Relaxed structures: Nb15In

In Nb15In, every In atom was replaced by Al, Ga or Sn. Each began in the structure of Nb15In, and the atoms and the lattice relaxed within its symmetry.

Nb15Al (Pm-3m), relaxed in PBEsol (VASP):
{"group": "Pm-3m", "cell": {"a": 6.526}, "sites": [["Al", "1b", 0.5, 0.5, 0.5], ["Nb", "1a", 0, 0, 0], ["Nb", "3c", 0, 0.5, 0.5], ["Nb", "3d", 0, 0, 0.5], ["Nb", "8g", 0.2479, 0.2479, 0.2479]]}

Nb15Ga (Pm-3m), relaxed in PBEsol (VASP):
{"group": "Pm-3m", "cell": {"a": 6.519}, "sites": [["Ga", "1b", 0.5, 0.5, 0.5], ["Nb", "1a", 0, 0, 0], ["Nb", "3c", 0, 0.5, 0.5], ["Nb", "3d", 0, 0, 0.5], ["Nb", "8g", 0.2484, 0.2484, 0.2484]]}

Nb15Sn (Pm-3m), relaxed in PBEsol (VASP):
{"group": "Pm-3m", "cell": {"a": 6.565}, "sites": [["Nb", "1a", 0, 0, 0], ["Nb", "3c", 0, 0.5, 0.5], ["Nb", "3d", 0, 0, 0.5], ["Nb", "8g", 0.2448, 0.2448, 0.2448], ["Sn", "1b", 0.5, 0.5, 0.5]]}
